Relaxed crystal structures

Y2BeThO6 (Cmc21), relaxed in r2SCAN:
{"group": "Cmc2_1", "cell": {"a": 8.813, "b": 11.236, "c": 5.242}, "sites": [["Th", "4a", 0, 0.1184, 0], ["Y", "8b", 0.1847, 0.3946, 0.0403], ["Be", "4a", 0, 0.3102, 0.5894], ["O", "4a", 0, 0.2923, 0.2661], ["O", "4a", 0, 0.4466, 0.7153], ["O", "8b", 0.15, 0.2419, 0.7346], ["O", "8b", 0.1606, 0.0118, 0.2739]]}
